Relaxed structures from a DFT study of the reaction Cl* + H* → HCl(g) (recombinative desorption) at neighbouring atoms of two dimers in one row (Si-Cl and Si-H) on otherwise H-covered Si(001)-2×1, calculated in a cell of four dimers

They can include metastable forms and reference structures, such as a clean host or a free molecule. Learned potentials proposed many of the starting structures, and made any amorphous part.

A slab (ClH23Si56), relaxed in r2SCAN+rVV10 with the first 32 atoms held:
80
Lattice="10.8716 0 0 0 10.8716 0 0 0 25" pbc="T T F"
H 1.917 0.801 6
H 7.353 0.801 6
H 0.801 1.917 6
H 6.237 1.917 6
H 4.635 3.519 6
H 10.07 3.519 6
H 3.519 4.635 6
H 8.955 4.635 6
H 1.917 6.237 6
H 7.353 6.237 6
H 0.801 7.353 6
H 6.237 7.353 6
H 4.635 8.955 6
H 10.07 8.955 6
H 3.519 10.07 6
H 8.955 10.07 6
Si 2.718 0 6.968
Si 8.154 0 6.968
Si 0 2.718 6.968
Si 5.436 2.718 6.968
Si 2.718 5.436 6.968
Si 8.154 5.436 6.968
Si 0 8.154 6.968
Si 5.436 8.154 6.968
Si 4.077 1.359 8.327
Si 9.513 1.359 8.327
Si 1.359 4.077 8.327
Si 6.795 4.077 8.327
Si 4.077 6.795 8.327
Si 9.513 6.795 8.327
Si 1.359 9.513 8.327
Si 6.795 9.513 8.327
Si 5.459 0.022 9.683
Si 2.74 2.741 9.683
Si 8.13 2.695 9.684
Si 5.412 5.412 9.683
Si 0.022 5.459 9.683
Si 2.695 8.13 9.684
Si 8.179 8.179 9.683
Si 10.849 10.849 9.684
Si 1.359 1.359 10.959
Si 9.512 4.077 10.958
Si 6.796 6.796 10.954
Si 4.077 9.513 10.958
Si 6.795 1.357 11.123
Si 4.076 4.076 11.124
Si 1.357 6.795 11.123
Si 9.514 9.514 11.126
Si 2.719 0.001 12.275
Si 0.001 2.719 12.275
Si 8.156 5.442 12.272
Si 5.442 8.156 12.272
Si 8.156 0.003 12.527
Si 5.433 2.713 12.522
Si 2.713 5.433 12.522
Si 0.003 8.156 12.527
Si 4 1.282 13.77
Si 9.59 1.439 13.768
Si 1.282 4 13.77
Si 6.876 4.143 13.755
Si 9.44 6.72 13.768
Si 4.143 6.876 13.755
Si 6.72 9.44 13.767
Si 1.439 9.59 13.768
Si 5.945 5.946 14.947
Si 0.509 0.509 14.987
Si 2.213 2.213 14.991
Si 8.661 3.228 14.99
Si 10.364 4.93 14.989
Si 7.651 7.651 14.983
Si 3.228 8.661 14.99
Si 4.93 10.365 14.989
H 0.13 0.129 16.379
H 2.59 2.59 16.384
H 8.274 2.85 16.38
H 10.742 5.31 16.382
H 8 8.001 16.391
H 2.849 8.275 16.38
H 5.31 10.742 16.382
Cl 5.399 5.399 16.884

A slab (H22Si56), relaxed in r2SCAN+rVV10 with the first 32 atoms held:
78
Lattice="10.8716 0 0 0 10.8716 0 0 0 25" pbc="T T F"
H 1.917 0.801 6
H 7.353 0.801 6
H 0.801 1.917 6
H 6.237 1.917 6
H 4.635 3.519 6
H 10.07 3.519 6
H 3.519 4.635 6
H 8.955 4.635 6
H 1.917 6.237 6
H 7.353 6.237 6
H 0.801 7.353 6
H 6.237 7.353 6
H 4.635 8.955 6
H 10.07 8.955 6
H 3.519 10.07 6
H 8.955 10.07 6
Si 2.718 0 6.968
Si 8.154 0 6.968
Si 0 2.718 6.968
Si 5.436 2.718 6.968
Si 2.718 5.436 6.968
Si 8.154 5.436 6.968
Si 0 8.154 6.968
Si 5.436 8.154 6.968
Si 4.077 1.359 8.327
Si 9.513 1.359 8.327
Si 1.359 4.077 8.327
Si 6.795 4.077 8.327
Si 4.077 6.795 8.327
Si 9.513 6.795 8.327
Si 1.359 9.513 8.327
Si 6.795 9.513 8.327
Si 5.469 0.029 9.682
Si 2.744 2.742 9.674
Si 8.134 2.696 9.682
Si 5.407 5.414 9.687
Si 0.031 5.459 9.681
Si 2.7 8.132 9.686
Si 8.151 8.167 9.696
Si 10.844 10.842 9.677
Si 1.344 1.373 10.937
Si 9.508 4.09 10.949
Si 6.758 6.795 10.997
Si 4.086 9.52 10.954
Si 6.806 1.361 11.13
Si 4.083 4.063 11.118
Si 1.373 6.788 11.125
Si 9.506 9.504 11.112
Si 2.732 0.031 12.237
Si 10.865 2.723 12.265
Si 8.146 5.432 12.275
Si 5.404 8.193 12.35
Si 5.467 2.741 12.527
Si 2.724 5.411 12.525
Si 10.848 8.124 12.501
Si 8.172 10.866 12.526
Si 4.019 1.304 13.74
Si 1.414 9.581 13.692
Si 9.611 1.424 13.764
Si 1.281 3.989 13.762
Si 6.87 4.192 13.786
Si 9.416 6.712 13.771
Si 6.782 9.424 13.8
Si 4.243 6.678 13.857
Si 3.365 8.672 14.562
Si 4.976 10.39 14.94
Si 0.546 0.495 14.974
Si 2.233 2.208 14.978
Si 8.662 3.212 14.973
Si 10.362 4.921 14.977
Si 7.612 7.581 15.018
Si 5.939 5.821 15.24
H 0.174 0.081 16.358
H 2.609 2.579 16.373
H 8.301 2.834 16.372
H 10.748 5.298 16.369
H 8.079 8.032 16.363
H 5.17 10.668 16.392

A slab (H22Si56), relaxed in r2SCAN+rVV10 with the first 32 atoms held:
78
Lattice="10.8716 0 0 0 10.8716 0 0 0 25" pbc="T T F"
H 1.917 0.801 6
H 7.353 0.801 6
H 0.801 1.917 6
H 6.237 1.917 6
H 4.635 3.519 6
H 10.07 3.519 6
H 3.519 4.635 6
H 8.955 4.635 6
H 1.917 6.237 6
H 7.353 6.237 6
H 0.801 7.353 6
H 6.237 7.353 6
H 4.635 8.955 6
H 10.07 8.955 6
H 3.519 10.07 6
H 8.955 10.07 6
Si 2.718 0 6.968
Si 8.154 0 6.968
Si 0 2.718 6.968
Si 5.436 2.718 6.968
Si 2.718 5.436 6.968
Si 8.154 5.436 6.968
Si 0 8.154 6.968
Si 5.436 8.154 6.968
Si 4.077 1.359 8.327
Si 9.513 1.359 8.327
Si 1.359 4.077 8.327
Si 6.795 4.077 8.327
Si 4.077 6.795 8.327
Si 9.513 6.795 8.327
Si 1.359 9.513 8.327
Si 6.795 9.513 8.327
Si 2.741 2.749 9.681
Si 8.125 2.69 9.677
Si 5.415 5.418 9.685
Si 0.024 5.462 9.674
Si 2.696 8.125 9.687
Si 8.184 8.188 9.682
Si 5.45 10.87 9.696
Si 10.85 10.852 9.682
Si 1.371 1.355 10.95
Si 9.528 4.061 10.937
Si 6.803 6.804 10.953
Si 4.077 9.476 10.997
Si 6.787 1.353 11.111
Si 4.07 4.091 11.125
Si 1.345 6.801 11.118
Si 9.515 9.524 11.129
Si 8.186 5.451 12.236
Si 0.006 2.712 12.265
Si 5.478 8.124 12.349
Si 2.714 10.865 12.274
Si 8.15 0.02 12.524
Si 5.407 2.696 12.499
Si 2.693 5.442 12.524
Si 0.023 8.185 12.526
Si 6.864 4.133 13.69
Si 9.459 6.737 13.739
Si 3.995 1.265 13.77
Si 9.578 1.458 13.764
Si 1.272 4 13.764
Si 6.709 9.502 13.799
Si 1.471 9.591 13.784
Si 3.96 6.961 13.852
Si 5.957 6.087 14.555
Si 7.676 7.696 14.939
Si 0.494 0.51 14.973
Si 2.203 2.21 14.978
Si 8.649 3.265 14.972
Si 10.362 4.951 14.978
Si 4.868 10.334 15.015
Si 3.108 8.662 15.228
H 0.118 0.148 16.372
H 2.58 2.593 16.371
H 8.234 2.895 16.357
H 10.73 5.328 16.374
H 7.951 7.888 16.392
H 5.316 10.797 16.363

A slab (H22Si56), relaxed in r2SCAN+rVV10 with the first 32 atoms held:
78
Lattice="10.8716 0 0 0 10.8716 0 0 0 25" pbc="T T F"
H 1.917 0.801 6
H 7.353 0.801 6
H 0.801 1.917 6
H 6.237 1.917 6
H 4.635 3.519 6
H 10.07 3.519 6
H 3.519 4.635 6
H 8.955 4.635 6
H 1.917 6.237 6
H 7.353 6.237 6
H 0.801 7.353 6
H 6.237 7.353 6
H 4.635 8.955 6
H 10.07 8.955 6
H 3.519 10.07 6
H 8.955 10.07 6
Si 2.718 0 6.968
Si 8.154 0 6.968
Si 0 2.718 6.968
Si 5.436 2.718 6.968
Si 2.718 5.436 6.968
Si 8.154 5.436 6.968
Si 0 8.154 6.968
Si 5.436 8.154 6.968
Si 4.077 1.359 8.327
Si 9.513 1.359 8.327
Si 1.359 4.077 8.327
Si 6.795 4.077 8.327
Si 4.077 6.795 8.327
Si 9.513 6.795 8.327
Si 1.359 9.513 8.327
Si 6.795 9.513 8.327
Si 5.458 0.02 9.685
Si 2.742 2.742 9.681
Si 8.13 2.695 9.682
Si 5.413 5.415 9.684
Si 0.025 5.46 9.68
Si 2.697 8.131 9.684
Si 8.173 8.175 9.686
Si 10.848 10.848 9.682
Si 1.358 1.361 10.953
Si 9.515 4.077 10.952
Si 6.79 6.794 10.968
Si 4.078 9.508 10.966
Si 6.795 1.358 11.122
Si 4.077 4.078 11.121
Si 1.36 6.795 11.121
Si 9.511 9.513 11.122
Si 2.72 0.004 12.27
Si -0.001 2.718 12.268
Si 8.157 5.436 12.271
Si 5.437 8.154 12.299
Si 8.155 0.002 12.524
Si 5.434 2.717 12.519
Si 2.71 5.428 12.521
Si 10.87 8.15 12.519
Si 3.999 1.287 13.763
Si 9.59 1.437 13.761
Si 1.278 3.996 13.764
Si 6.874 4.143 13.756
Si 9.44 6.717 13.763
Si 4.134 6.851 13.783
Si 6.728 9.445 13.776
Si 1.423 9.593 13.755
Si 5.962 5.949 14.931
Si 3.233 8.682 14.925
Si 0.505 0.51 14.982
Si 2.209 2.21 14.984
Si 8.662 3.223 14.983
Si 10.364 4.927 14.984
Si 7.654 7.649 14.982
Si 4.933 10.374 14.982
H 0.126 0.128 16.375
H 2.586 2.589 16.378
H 8.282 2.843 16.375
H 10.742 5.304 16.378
H 8.032 8.013 16.379
H 5.294 10.751 16.38
